Relaxed structures from a DFT study of a Si vacancy near the interface of SiO2 on 4H-SiC(11-20)

They can include metastable forms and reference structures, such as a clean host or a free molecule. Learned potentials proposed many of the starting structures, and made any amorphous part.

A periodic cell (C80H4O57Si105, charge -2), relaxed in r2SCAN:
246
Lattice="10.6618 0 0 0 10.0772 0 0.455 0.5969 26.1351" pbc="T T T"
C 8.153 2.171 0.536
Si 2.787 0.188 0.597
C 2.838 2.122 0.577
Si 4.596 5.331 0.636
C 4.382 7.095 0.6
Si 8.194 0.288 0.745
Si 6.37 2.844 0.737
C 6.394 4.738 0.679
C 6.416 9.855 0.695
Si 1.051 2.709 0.794
C 0.971 4.594 0.79
Si 9.939 5.386 0.774
C 10.037 7.248 0.795
C 1.057 9.568 0.779
Si 1.157 7.713 0.896
Si 9.046 2.819 2.14
Si 5.411 0.219 2.228
C 5.49 2.131 2.243
Si 3.721 2.75 2.163
C 3.728 4.616 2.21
Si 7.253 5.389 2.211
Si 3.76 7.739 2.159
C 3.664 9.672 2.186
Si 0.147 0.242 2.252
C 0.142 2.13 2.284
C 9.033 4.697 2.261
Si 1.956 5.244 2.275
C 7.339 7.217 2.317
Si 9.031 7.833 2.255
C 9.045 9.733 2.259
C 1.984 7.107 2.388
Si 2.809 0.228 3.737
C 2.815 2.125 3.734
C 8.148 2.165 3.724
Si 4.601 5.277 3.741
Si 6.39 7.809 3.726
Si 8.132 0.273 3.762
Si 1.036 2.758 3.796
Si 6.371 2.78 3.762
C 1.037 4.635 3.815
C 6.371 4.662 3.763
Si 9.922 5.297 3.788
C 4.618 7.171 3.759
C 9.943 7.192 3.816
Si 1.05 7.783 3.826
C 1.041 9.678 3.791
C 6.358 9.706 3.757
Si 0.141 0.238 5.311
Si 5.475 0.246 5.292
C 0.14 2.131 5.332
C 5.478 2.141 5.312
Si 3.7 2.759 5.275
Si 9.029 2.771 5.283
C 3.703 4.646 5.305
C 9.029 4.656 5.326
Si 1.93 5.276 5.325
Si 7.25 5.296 5.295
C 7.251 7.187 5.33
Si 3.718 7.789 5.282
Si 9.024 7.801 5.313
C 3.702 9.683 5.296
C 9.02 9.698 5.311
C 1.941 7.169 5.361
Si 2.808 0.234 6.827
Si 8.134 0.243 6.838
C 2.806 2.13 6.831
C 8.135 2.138 6.84
Si 6.359 2.762 6.842
Si 4.589 5.276 6.835
Si 9.917 5.281 6.85
C 4.593 7.17 6.845
Si 6.366 7.796 6.841
C 6.358 9.688 6.847
Si 1.028 2.756 6.856
C 1.032 4.644 6.872
C 6.365 4.648 6.852
C 9.922 7.176 6.866
Si 1.038 7.793 6.864
C 1.028 9.683 6.861
Si 5.467 0.235 8.375
Si 10.798 0.236 8.389
C 5.466 2.131 8.393
C 10.795 2.131 8.409
Si 3.688 2.751 8.366
Si 9.019 2.756 8.38
C 3.698 4.64 8.388
C 9.028 4.644 8.394
Si 1.922 5.272 8.397
Si 7.251 5.276 8.382
C 1.925 7.168 8.409
C 7.256 7.17 8.392
Si 3.702 7.788 8.368
Si 9.031 7.794 8.386
C 3.691 9.678 8.382
C 9.02 9.684 8.389
Si 2.796 0.226 9.915
Si 8.127 0.231 9.918
C 2.793 2.12 9.905
C 8.124 2.127 9.929
Si 6.348 2.749 9.931
Si 1.018 2.751 9.947
C 1.034 4.638 9.947
C 6.364 4.638 9.933
Si 4.588 5.265 9.92
Si 9.919 5.27 9.92
C 4.594 7.159 9.905
C 9.926 7.166 9.931
Si 1.036 7.79 9.933
Si 6.37 7.788 9.913
C 1.017 9.682 9.94
C 6.349 9.679 9.925
Si 3.671 2.736 11.433
C 7.281 7.161 11.447
Si 3.706 7.769 11.43
C 5.448 2.124 11.482
C 10.775 2.138 11.515
Si 9.005 2.749 11.465
C 3.698 4.619 11.465
C 9.036 4.637 11.462
Si 1.93 5.267 11.479
Si 7.258 5.264 11.463
C 1.93 7.161 11.47
Si 9.052 7.792 11.462
C 3.679 9.66 11.463
C 9.008 9.68 11.463
Si 5.445 10.308 11.456
Si 10.784 10.315 11.477
C 2.735 2.088 12.915
C 4.646 7.09 12.908
C 8.087 2.102 13.005
Si 6.332 2.74 13.036
C 6.378 4.623 13.024
Si 4.596 5.212 13.009
Si 9.946 5.284 12.977
C 9.953 7.167 13.012
Si 1.073 7.796 13.021
Si 6.383 7.79 12.952
C 0.997 9.673 13.018
C 6.305 9.681 12.992
Si 2.763 10.284 12.995
Si 8.085 10.28 12.993
Si 1.018 2.778 13.063
C 1.08 4.676 13.056
Si 3.568 2.642 14.437
Si 3.851 7.731 14.406
Si 8.976 2.781 14.458
C 9.03 4.661 14.49
Si 7.276 5.348 14.507
C 7.259 7.208 14.495
C 2.071 7.256 14.547
Si 9.017 7.751 14.534
C 3.713 9.571 14.493
C 8.987 9.608 14.477
Si 10.699 10.267 14.521
C 5.356 2.084 14.558
C 10.723 2.089 14.59
C 3.722 4.544 14.597
Si 1.989 5.375 14.606
Si 5.444 10.267 14.58
H 8.495 9.985 15.382
H 2.879 2.122 15.634
O 4.756 7.311 15.739
O 0.956 5.105 15.834
O 3.06 9.518 15.827
O 6.196 9.513 15.834
O 5.48 2.727 15.873
O 6.413 5.052 15.869
Si 10.01 5.361 15.927
O 9.698 6.971 15.858
O 0.562 9.517 15.875
O 8.467 2.383 15.984
O 0.352 2.486 15.992
Si 4.975 4.311 16.006
Si 6.297 7.865 15.964
Si 1.778 8.448 15.993
Si 9.706 2.845 16.965
O 9.604 4.468 17.229
O 4.304 4.559 17.441
O 6.985 7.495 17.372
O 1.623 7.642 17.368
O 9.758 2.095 18.349
Si 4.491 4.069 18.972
Si 1.707 7.61 18.991
Si 7.091 7.918 18.951
O 5.842 8.943 19.139
O 3.726 2.692 19.239
O 6.056 3.839 19.225
O 3.288 7.881 19.24
O 8.562 8.499 19.269
O 0.566 8.581 19.568
O 3.717 10.293 19.587
O 1.484 6.162 19.695
Si 9.365 1.934 19.913
O 6.784 6.679 19.922
Si 4.395 8.876 19.859
O 3.884 5.151 19.983
O 7.793 2.169 20.113
O 9.743 0.469 20.338
Si 3.228 1.558 20.263
O 1.629 1.714 20.335
Si 9.793 8.943 20.287
Si 6.822 3.355 20.568
O 10.152 3.007 20.833
Si 2.514 5.504 20.775
O 7.578 4.604 21.198
Si 0.991 2.78 21.373
O 1.804 4.179 21.351
Si 7.007 6.094 21.431
O 4.596 8.505 21.407
O 5.806 2.873 21.694
O 3.688 1.572 21.81
O 9.701 8.45 21.77
O 2.962 6.49 21.978
O 5.58 6.197 22.212
O 8.155 6.786 22.237
Si 4.352 7.245 22.409
Si 4.934 2.019 22.73
O 1.095 2.172 22.872
Si 8.743 7.999 23.165
O 7.802 9.357 23.243
O 5.762 0.76 23.262
O 4.273 7.851 23.882
O 4.47 2.907 23.977
O 10.015 3.581 23.965
O 7.979 1.853 24.08
O 10.113 8.18 24.092
Si 7.14 10.542 24.058
Si 0.869 3.078 24.195
O 2.195 4.03 24.338
O 7.644 4.425 24.386
O 7.823 7.219 24.574
Si 8.645 3.187 24.755
Si 3.636 3.698 25.107
Si 7.888 5.798 25.282
Si 3.894 8.351 25.382
O 3.801 10.029 25.434
O 4.352 5.095 25.488
Si 10.26 8.959 25.466
O 2.323 7.846 25.625
O 0.843 10.055 25.603
O 9.042 10.052 25.578
O 6.441 10.226 25.623
O 0.756 2.505 25.701
H 6.058 2.894 25.741
O 9.478 5.535 25.658
H 1.945 5.585 26.048

A periodic cell (C80H4O57Si105, charge -2), relaxed in r2SCAN:
246
Lattice="10.6618 0 0 0 10.0772 0 0.455 0.5969 26.1351" pbc="T T T"
Si 6.784 9.272 0.322
C 8.124 2.29 0.47
Si 2.782 0.161 0.628
C 2.834 2.083 0.592
Si 4.597 5.189 0.743
C 4.731 7.101 0.69
C 6.316 7.438 0.664
Si 1.016 2.615 0.783
Si 6.391 2.685 0.767
C 0.922 4.512 0.785
Si 9.897 5.332 0.814
C 10.087 7.174 0.789
C 1.037 9.52 0.766
C 6.295 4.548 0.857
Si 1.188 7.676 0.884
Si 8.982 2.668 2.047
C 7.17 7.081 2.077
Si 0.044 0.133 2.237
Si 5.551 0.167 2.19
Si 3.725 2.659 2.186
C 3.681 4.548 2.249
Si 9.021 7.778 2.232
C 3.713 9.618 2.188
C 0.109 2.029 2.261
C 5.485 2.039 2.278
C 9.019 4.597 2.293
Si 1.911 5.157 2.283
Si 7.237 5.196 2.296
Si 3.77 7.72 2.251
C 9.032 9.564 2.348
C 2.018 7.034 2.363
Si 2.817 0.152 3.742
Si 8.153 0.155 3.733
C 2.803 2.047 3.742
C 8.14 2.061 3.719
Si 6.376 7.722 3.709
Si 1.008 2.656 3.774
Si 6.375 2.665 3.784
C 1.022 4.542 3.82
C 6.35 4.558 3.831
Si 4.584 5.188 3.781
Si 9.907 5.186 3.804
C 4.615 7.087 3.793
C 9.912 7.066 3.796
Si 1.033 7.711 3.807
C 1.054 9.597 3.778
C 6.364 9.598 3.778
Si 0.139 0.145 5.302
Si 5.48 0.15 5.296
C 0.136 2.041 5.33
C 5.471 2.046 5.331
Si 3.693 2.667 5.285
Si 9.018 2.665 5.269
C 3.691 4.56 5.327
C 9.022 4.552 5.346
Si 1.915 5.188 5.329
Si 7.253 5.193 5.326
C 7.263 7.089 5.284
Si 3.702 7.715 5.305
Si 9.036 7.727 5.304
C 3.702 9.602 5.309
C 9.021 9.612 5.346
C 1.925 7.083 5.351
Si 8.141 0.156 6.85
C 2.802 2.049 6.843
C 8.133 2.051 6.849
Si 4.587 5.194 6.848
C 4.593 7.088 6.85
Si 6.37 7.716 6.82
Si 2.806 10.231 6.834
Si 1.022 2.671 6.853
Si 6.359 2.673 6.852
C 1.029 4.56 6.879
C 6.361 4.565 6.876
Si 9.914 5.194 6.855
C 9.92 7.09 6.866
Si 1.033 7.714 6.862
C 1.03 9.602 6.867
C 6.362 9.601 6.857
C 5.467 2.052 8.407
C 10.796 2.054 8.416
Si 3.688 2.673 8.372
Si 9.019 2.677 8.38
C 3.698 4.563 8.4
C 9.029 4.566 8.405
Si 1.922 5.195 8.399
Si 7.254 5.198 8.392
C 1.928 7.091 8.409
C 7.258 7.093 8.381
Si 3.705 7.714 8.373
Si 9.034 7.72 8.385
C 3.694 9.603 8.39
C 9.023 9.607 8.409
Si 5.471 10.233 8.38
Si 10.799 10.236 8.392
C 2.795 2.05 9.916
C 8.127 2.057 9.938
Si 1.02 2.68 9.95
Si 6.352 2.678 9.939
C 6.368 4.568 9.945
Si 4.592 5.195 9.925
Si 9.923 5.2 9.923
C 4.6 7.089 9.911
C 9.931 7.095 9.934
Si 1.041 7.721 9.932
Si 6.375 7.719 9.909
C 1.022 9.613 9.948
C 6.355 9.609 9.936
Si 2.8 10.233 9.919
Si 8.133 10.238 9.927
C 1.037 4.568 9.954
Si 3.674 2.673 11.44
Si 3.714 7.707 11.432
C 5.451 2.061 11.496
C 10.78 2.074 11.528
Si 9.009 2.685 11.466
C 3.704 4.556 11.472
C 9.043 4.573 11.468
Si 1.937 5.203 11.48
Si 7.265 5.202 11.466
C 1.938 7.098 11.473
C 7.288 7.099 11.452
Si 9.06 7.729 11.463
C 3.687 9.597 11.469
C 9.015 9.616 11.474
Si 5.452 10.245 11.462
Si 10.791 10.251 11.482
C 2.742 2.031 12.93
C 4.659 7.033 12.914
C 8.09 2.044 13.007
Si 6.337 2.686 13.046
C 6.386 4.569 13.031
Si 4.605 5.156 13.008
Si 9.957 5.227 12.976
C 9.963 7.11 13.017
Si 1.083 7.74 13.019
Si 6.394 7.736 12.959
C 1.007 9.616 13.027
C 6.314 9.627 13.003
Si 2.774 10.228 12.997
Si 8.093 10.223 12.998
Si 1.023 2.721 13.075
C 1.089 4.618 13.063
Si 3.572 2.595 14.45
Si 3.869 7.679 14.41
Si 8.976 2.731 14.45
C 9.044 4.61 14.489
Si 7.294 5.301 14.504
C 2.085 7.205 14.547
C 7.271 7.161 14.515
Si 9.031 7.7 14.537
C 3.731 9.521 14.491
C 8.996 9.555 14.484
Si 10.705 10.215 14.525
C 5.36 2.042 14.58
C 10.719 2.034 14.608
C 3.731 4.498 14.598
Si 1.998 5.324 14.608
Si 5.457 10.223 14.588
H 8.507 9.93 15.391
H 2.873 2.088 15.647
O 0.968 5.049 15.839
O 4.772 7.269 15.751
O 3.068 9.481 15.819
O 6.208 9.475 15.849
O 5.47 2.699 15.897
O 6.445 5.007 15.87
Si 10.022 5.31 15.924
O 9.711 6.921 15.866
O 0.569 9.466 15.881
O 8.434 2.347 15.969
O 0.32 2.421 16.027
Si 4.992 4.294 15.997
Si 6.309 7.827 15.988
Si 1.794 8.407 15.972
Si 9.657 2.805 16.963
O 9.597 4.429 17.231
O 4.356 4.661 17.421
O 6.961 7.516 17.446
O 1.674 7.612 17.361
O 9.602 2.075 18.366
Si 7.188 8.167 18.933
Si 4.573 4.337 18.985
Si 1.759 7.852 18.956
O 8.641 8.901 18.992
O 5.885 9.115 19.144
O 3.336 8.121 19.196
O 3.986 2.88 19.267
O 6.152 4.362 19.308
O 0.659 8.987 19.33
O 3.759 10.505 19.645
O 3.782 5.396 19.887
O 1.435 6.543 19.854
Si 4.439 9.086 19.869
Si 9.289 2.143 19.953
Si 9.871 9.239 20.026
Si 3.298 1.816 20.244
O 1.702 2.032 20.227
O 7.742 2.493 20.227
O 7.201 7.131 20.156
O 9.69 0.691 20.489
O 10.173 3.254 20.71
Si 6.871 3.783 20.651
Si 2.499 5.754 20.805
Si 0.993 3.022 21.305
O 7.771 4.936 21.309
O 1.767 4.44 21.359
O 9.836 8.397 21.393
O 4.615 8.684 21.417
Si 7.199 6.412 21.614
O 5.71 3.457 21.701
O 3.692 1.907 21.798
O 3.047 6.654 22.034
O 5.675 6.397 22.158
Si 4.44 7.411 22.412
Si 5.004 2.342 22.624
O 5.998 1.093 22.71
O 8.118 7.101 22.734
O 1.006 2.354 22.774
Si 9.042 8.426 22.814
O 8.091 9.717 22.909
Si 7.245 0.774 23.699
O 8.147 2.097 23.86
O 4.462 7.943 23.918
O 4.572 2.92 24.046
O 10.084 8.367 24.035
O 10.068 3.836 24.076
Si 0.869 3.18 24.174
O 2.266 4.036 24.31
O 7.592 4.595 24.421
Si 8.668 3.332 24.823
Si 3.657 3.679 25.145
O 6.524 10.365 25.06
Si 4.08 8.385 25.424
O 4.315 5.119 25.547
O 3.912 10.021 25.495
O 0.819 2.454 25.61
Si 7.724 5.75 25.577
O 7.303 7.353 25.586
Si 10.121 8.95 25.564
O 0.739 9.999 25.618
O 9.348 5.737 25.695
O 2.587 7.774 25.747
H 5.994 2.833 25.788
O 8.746 9.741 25.806
H 1.895 5.512 26.047

A periodic cell (C80H4O57Si105, charge -2), relaxed in r2SCAN:
246
Lattice="10.6618 0 0 0 10.0772 0 0.455 0.5969 26.1351" pbc="T T T"
C 4.72 6.857 0.305
Si 2.828 0.138 0.638
C 2.795 2.057 0.611
C 8.148 2.187 0.553
Si 8.097 0.244 0.741
C 0.844 4.545 0.732
Si 4.527 5.06 0.722
C 6.404 9.803 0.658
Si 0.987 2.638 0.78
Si 9.798 5.427 0.754
C 10.094 7.262 0.767
C 1.109 9.521 0.759
Si 6.328 2.636 0.866
Si 1.215 7.681 0.893
C 6.256 4.498 0.962
Si 5.485 0.156 2.131
Si 9.025 2.764 2.142
Si 0.132 0.171 2.226
Si 3.687 2.664 2.218
C 3.618 4.541 2.249
Si 3.91 7.701 2.171
C 3.711 9.599 2.187
C 9.03 9.677 2.244
C 0.121 2.059 2.281
C 9.017 4.628 2.266
Si 1.871 5.177 2.261
C 2.087 7.039 2.338
Si 9.015 7.773 2.25
C 5.417 2.049 2.364
Si 7.236 5.268 2.359
C 7.385 7.046 2.386
Si 2.829 0.151 3.734
C 8.133 2.105 3.736
Si 6.451 7.727 3.732
C 6.38 9.627 3.737
Si 8.133 0.208 3.751
C 2.788 2.048 3.766
Si 1.016 2.686 3.796
Si 6.339 2.701 3.818
C 1.009 4.572 3.816
Si 4.585 5.199 3.771
Si 9.904 5.244 3.786
C 4.663 7.093 3.771
C 9.994 7.136 3.794
Si 1.103 7.723 3.804
C 1.057 9.611 3.765
C 6.34 4.57 3.864
Si 0.149 0.17 5.297
Si 5.493 0.167 5.274
C 0.133 2.066 5.336
Si 3.697 2.682 5.295
Si 9.019 2.708 5.284
C 3.691 4.574 5.323
C 9.023 4.595 5.333
Si 1.924 5.21 5.323
Si 7.247 5.237 5.34
Si 3.739 7.724 5.286
Si 9.052 7.739 5.303
C 3.714 9.611 5.297
C 9.035 9.634 5.308
C 5.468 2.058 5.359
C 1.965 7.103 5.353
C 7.278 7.125 5.364
Si 2.819 0.168 6.826
Si 8.145 0.178 6.832
C 2.804 2.064 6.848
C 8.137 2.074 6.85
Si 4.594 5.21 6.847
Si 9.92 5.219 6.85
C 4.611 7.105 6.85
Si 1.027 2.691 6.857
Si 6.359 2.694 6.865
C 1.033 4.58 6.874
C 6.365 4.582 6.89
C 9.94 7.114 6.866
Si 1.053 7.731 6.855
Si 6.388 7.736 6.855
C 1.04 9.62 6.854
C 6.369 9.624 6.851
C 5.469 2.068 8.417
C 10.799 2.07 8.415
Si 3.692 2.689 8.375
Si 9.023 2.696 8.38
C 3.701 4.578 8.399
C 9.034 4.585 8.4
Si 1.927 5.212 8.396
Si 7.257 5.216 8.4
C 1.938 7.108 8.406
C 7.27 7.11 8.411
Si 3.715 7.727 8.367
Si 9.043 7.734 8.384
C 3.701 9.616 8.385
C 9.03 9.624 8.39
Si 5.477 10.252 8.376
Si 10.806 10.252 8.382
C 2.798 2.061 9.917
C 8.13 2.07 9.933
Si 1.024 2.693 9.948
Si 6.354 2.692 9.943
Si 4.596 5.207 9.925
Si 9.928 5.214 9.919
C 4.606 7.101 9.911
C 9.938 7.109 9.933
Si 1.047 7.733 9.927
Si 6.382 7.732 9.922
C 1.026 9.625 9.939
C 6.359 9.622 9.933
Si 2.805 10.245 9.914
Si 8.136 10.251 9.915
C 1.041 4.581 9.95
C 6.371 4.58 9.951
Si 3.676 2.682 11.44
Si 3.717 7.715 11.43
C 5.452 2.069 11.498
C 10.782 2.084 11.524
Si 9.012 2.695 11.46
C 3.706 4.565 11.472
C 9.046 4.583 11.464
Si 1.94 5.213 11.477
Si 7.267 5.211 11.469
C 1.942 7.107 11.468
C 7.292 7.108 11.461
Si 9.063 7.739 11.46
C 3.689 9.606 11.467
C 9.018 9.626 11.463
Si 5.454 10.254 11.459
Si 10.794 10.261 11.472
C 2.743 2.037 12.929
C 4.659 7.038 12.912
C 8.091 2.05 12.998
Si 6.337 2.69 13.045
C 6.387 4.573 13.033
Si 4.607 5.161 13.009
Si 9.959 5.235 12.972
C 9.964 7.117 13.013
Si 1.083 7.746 13.01
Si 6.394 7.741 12.961
C 1.008 9.623 13.017
C 6.314 9.632 13.001
Si 2.775 10.234 12.995
Si 8.092 10.23 12.989
Si 1.025 2.728 13.069
C 1.091 4.625 13.058
Si 3.575 2.595 14.448
Si 8.976 2.738 14.439
Si 3.866 7.68 14.408
C 9.045 4.616 14.484
Si 7.293 5.302 14.504
C 2.082 7.207 14.537
C 7.27 7.162 14.512
Si 9.03 7.704 14.531
C 3.728 9.521 14.494
C 8.994 9.56 14.474
Si 10.701 10.224 14.51
C 5.363 2.039 14.578
C 10.718 2.041 14.599
C 3.733 4.499 14.602
Si 1.998 5.326 14.604
Si 5.457 10.22 14.589
H 8.504 9.938 15.379
H 2.879 2.086 15.646
O 4.767 7.261 15.749
O 0.967 5.05 15.836
O 3.064 9.47 15.825
O 6.207 9.464 15.85
O 5.475 2.69 15.896
O 6.445 5.004 15.872
Si 10.021 5.313 15.92
O 9.709 6.925 15.86
O 0.567 9.483 15.866
O 0.316 2.421 16.021
O 8.428 2.351 15.955
Si 4.996 4.283 16
Si 6.307 7.815 15.981
Si 1.776 8.408 15.954
Si 9.649 2.806 16.951
O 9.595 4.428 17.225
O 1.589 7.596 17.326
O 4.364 4.608 17.436
O 6.963 7.471 17.43
O 9.579 2.063 18.348
Si 1.673 7.805 18.922
Si 7.143 8.134 18.916
Si 4.53 4.3 19.007
O 8.577 8.901 18.992
O 5.82 9.068 19.049
O 3.253 8.07 19.141
O 3.917 2.865 19.33
O 0.588 8.936 19.343
O 6.091 4.323 19.396
O 3.683 10.473 19.515
O 1.348 6.473 19.79
Si 4.367 9.055 19.758
Si 9.265 2.135 19.933
O 3.723 5.388 19.853
Si 9.804 9.227 20.03
O 7.726 2.482 20.227
O 7.157 7.115 20.159
Si 3.269 1.735 20.256
O 1.674 1.958 20.314
O 9.662 0.686 20.48
O 10.153 3.254 20.675
Si 6.828 3.727 20.719
Si 2.427 5.724 20.754
Si 0.946 2.999 21.321
O 4.572 8.672 21.3
O 1.75 4.4 21.356
O 7.688 4.915 21.378
O 9.719 8.405 21.405
Si 7.125 6.408 21.626
O 3.742 1.684 21.788
O 5.725 3.279 21.784
O 2.95 6.671 21.95
O 5.585 6.391 22.128
Si 4.348 7.423 22.307
Si 4.997 2.155 22.687
O 0.859 2.379 22.81
O 8.023 7.108 22.764
Si 8.986 8.412 22.857
O 5.981 0.934 22.956
O 8.074 9.698 23.121
O 4.29 8.032 23.765
Si 7.236 0.725 23.985
O 8.078 2.132 23.975
O 10.119 8.295 24.002
O 4.463 2.771 24.054
Si 0.779 3.194 24.217
O 10.005 3.947 24.187
O 2.206 3.987 24.328
O 7.488 4.646 24.536
Si 8.579 3.422 24.847
Si 3.6 3.576 25.14
Si 3.998 8.345 25.308
O 6.499 10.45 25.381
O 4.321 4.97 25.508
Si 10.3 9.011 25.454
O 0.996 9.954 25.525
O 3.905 9.976 25.496
O 9.165 10.161 25.541
O 0.726 2.444 25.645
Si 7.438 5.888 25.662
O 9.062 6.059 25.75
O 6.54 7.334 25.671
O 2.532 7.741 25.721
H 6.028 2.813 25.815
H 1.857 5.528 26.012

A periodic cell (C80H4O57Si105, charge -1, net moment 1 μB), relaxed in r2SCAN:
246
Lattice="10.6618 0 0 0 10.0772 0 0.455 0.5969 26.1351" pbc="T T T"
C 8.036 2.135 0.329
Si 2.819 0.153 0.624
C 2.813 2.078 0.585
Si 6.287 2.708 0.743
C 4.724 7.069 0.735
C 1.08 9.507 0.74
Si 0.999 2.611 0.761
C 0.915 4.507 0.778
C 6.291 4.54 0.842
Si 4.56 5.169 0.762
Si 9.901 5.327 0.81
C 6.249 7.24 0.801
C 10.106 7.163 0.751
Si 1.216 7.665 0.88
O 6.251 9.918 0.873
Si 8.973 2.632 2.059
C 7.133 7.077 2.071
Si 0.056 0.119 2.215
C 0.092 2.017 2.235
Si 3.676 2.664 2.199
Si 8.988 7.808 2.164
C 3.697 9.616 2.207
Si 5.458 0.205 2.254
C 5.441 2.065 2.284
C 3.654 4.54 2.261
C 8.997 4.555 2.26
Si 1.89 5.155 2.288
Si 7.226 5.179 2.309
Si 3.753 7.712 2.273
C 9.019 9.61 2.283
C 2.007 7.026 2.369
Si 8.138 0.149 3.711
C 2.769 2.038 3.743
C 8.11 2.055 3.697
C 9.868 7.067 3.746
Si 6.352 7.721 3.716
Si 2.787 0.143 3.754
Si 0.98 2.652 3.771
Si 6.342 2.674 3.79
C 0.994 4.537 3.812
C 6.329 4.557 3.828
Si 4.559 5.185 3.794
Si 9.879 5.176 3.79
C 4.596 7.081 3.803
Si 1.003 7.701 3.799
C 1.029 9.586 3.764
C 6.34 9.601 3.757
Si 0.114 0.138 5.294
Si 5.458 0.145 5.299
C 0.11 2.035 5.317
C 5.446 2.041 5.323
Si 3.665 2.663 5.29
Si 8.995 2.663 5.265
C 3.666 4.554 5.325
C 8.999 4.55 5.33
Si 1.889 5.183 5.329
Si 7.23 5.194 5.329
C 1.895 7.077 5.34
C 7.24 7.088 5.276
Si 3.675 7.709 5.312
Si 9.012 7.718 5.285
C 3.679 9.597 5.307
C 8.997 9.605 5.318
C 2.778 2.043 6.838
C 8.11 2.045 6.832
Si 0.998 2.665 6.85
Si 9.892 5.189 6.849
C 4.568 7.083 6.846
C 9.895 7.085 6.845
Si 6.346 7.711 6.821
C 6.341 9.596 6.846
Si 2.782 10.225 6.837
Si 8.12 10.226 6.837
Si 6.335 2.669 6.851
C 1.005 4.553 6.871
C 6.338 4.561 6.868
Si 4.563 5.188 6.853
Si 1.008 7.708 6.858
C 1.006 9.597 6.854
C 5.445 2.047 8.399
C 10.774 2.048 8.405
Si 3.666 2.668 8.373
Si 8.998 2.672 8.373
C 3.675 4.557 8.396
C 9.007 4.561 8.392
Si 1.9 5.189 8.398
Si 7.232 5.192 8.39
C 1.905 7.086 8.398
C 7.236 7.087 8.371
Si 3.682 7.708 8.374
Si 9.012 7.713 8.376
C 3.672 9.597 8.384
C 9.001 9.601 8.392
Si 5.449 10.228 8.378
Si 10.777 10.23 8.387
C 2.775 2.043 9.911
C 8.107 2.05 9.925
Si 1 2.674 9.946
Si 6.331 2.672 9.936
C 1.016 4.562 9.947
C 6.348 4.562 9.938
Si 4.571 5.189 9.926
Si 9.903 5.194 9.917
C 4.579 7.083 9.905
C 9.909 7.089 9.92
Si 1.02 7.714 9.927
Si 6.354 7.713 9.906
C 1.001 9.606 9.937
C 6.334 9.602 9.925
Si 2.779 10.227 9.918
Si 8.113 10.231 9.919
Si 3.656 2.667 11.438
C 7.269 7.092 11.442
Si 3.694 7.7 11.431
C 5.433 2.054 11.488
C 10.762 2.067 11.517
Si 8.991 2.678 11.459
C 3.685 4.549 11.47
C 9.024 4.567 11.459
Si 1.918 5.196 11.478
Si 7.246 5.195 11.463
C 1.918 7.091 11.464
Si 9.04 7.723 11.455
C 3.667 9.59 11.462
C 8.996 9.609 11.462
Si 5.433 10.238 11.457
Si 10.772 10.245 11.476
C 2.726 2.025 12.926
C 4.64 7.025 12.908
C 8.072 2.037 12.996
Si 6.319 2.678 13.041
C 6.368 4.561 13.025
Si 4.587 5.148 13.012
Si 9.941 5.22 12.97
C 9.945 7.103 13.005
Si 1.065 7.733 13.013
Si 6.375 7.728 12.953
C 0.989 9.609 13.018
C 6.296 9.619 12.993
Si 2.756 10.222 12.993
Si 8.075 10.216 12.991
Si 1.007 2.714 13.067
C 1.072 4.611 13.057
Si 8.961 2.723 14.44
Si 3.853 7.671 14.406
Si 3.557 2.587 14.45
C 9.028 4.603 14.48
Si 7.278 5.292 14.499
C 2.068 7.198 14.538
C 7.254 7.153 14.504
Si 9.013 7.693 14.528
C 3.714 9.513 14.484
C 8.979 9.549 14.475
Si 10.688 10.206 14.52
C 5.345 2.033 14.574
C 10.705 2.026 14.594
C 3.717 4.49 14.609
Si 1.983 5.317 14.607
Si 5.44 10.215 14.581
H 8.488 9.923 15.38
H 2.86 2.073 15.645
O 4.757 7.26 15.746
O 0.95 5.046 15.836
O 3.052 9.474 15.811
O 6.193 9.466 15.841
O 5.463 2.683 15.892
O 6.434 4.998 15.867
Si 10.004 5.306 15.917
O 9.694 6.917 15.857
O 0.552 9.454 15.875
O 8.424 2.336 15.96
O 0.312 2.422 16.007
Si 4.987 4.276 16.01
Si 6.295 7.819 15.977
Si 1.78 8.399 15.964
Si 9.651 2.801 16.945
O 9.579 4.422 17.222
O 6.958 7.509 17.431
O 1.68 7.596 17.352
O 4.393 4.614 17.462
O 9.621 2.063 18.345
Si 1.77 7.835 18.945
Si 7.201 8.162 18.912
Si 4.609 4.331 19.033
O 8.648 8.911 18.963
O 5.898 9.104 19.144
O 3.351 8.085 19.196
O 0.678 8.981 19.308
O 4.07 2.867 19.365
O 6.176 4.394 19.406
O 3.752 10.478 19.604
Si 9.33 2.148 19.931
O 3.786 5.392 19.904
O 1.437 6.537 19.86
Si 4.445 9.069 19.853
Si 9.887 9.245 19.985
O 7.23 7.123 20.136
O 7.796 2.516 20.23
Si 3.365 1.773 20.288
O 1.776 2.027 20.29
O 9.73 0.695 20.467
O 10.226 3.265 20.669
Si 6.922 3.78 20.715
Si 2.508 5.768 20.816
Si 1.025 3.037 21.305
O 1.797 4.451 21.4
O 7.789 4.96 21.388
O 9.831 8.396 21.351
O 4.625 8.703 21.416
Si 7.197 6.447 21.608
O 3.809 1.746 21.837
O 5.814 3.334 21.781
O 3.047 6.682 22.045
O 5.665 6.395 22.132
Si 4.449 7.427 22.405
Si 5.064 2.255 22.705
O 8.04 7.235 22.735
O 0.986 2.384 22.789
Si 9.072 8.484 22.78
O 8.271 9.869 22.954
O 6.041 1.035 23.064
O 8.282 2.402 23.503
Si 7.502 0.977 23.787
O 4.516 7.939 23.929
O 10.148 8.29 23.972
O 4.54 2.933 24.051
O 10.149 4.053 24.05
Si 0.88 3.249 24.154
O 2.27 4.079 24.325
O 7.558 4.749 24.36
Si 8.69 3.544 24.606
Si 3.645 3.686 25.147
Si 4.131 8.379 25.432
Si 10.252 8.903 25.473
O 4.03 10.023 25.518
O 0.751 2.495 25.579
O 4.311 5.117 25.555
Si 7.686 5.833 25.584
O 0.858 9.964 25.55
O 9.297 5.692 25.733
O 7.292 7.439 25.701
O 8.923 9.737 25.75
H 5.92 2.847 25.75
O 2.633 7.78 25.751
H 1.889 5.517 26.045
Si 7.961 0.915 26.072
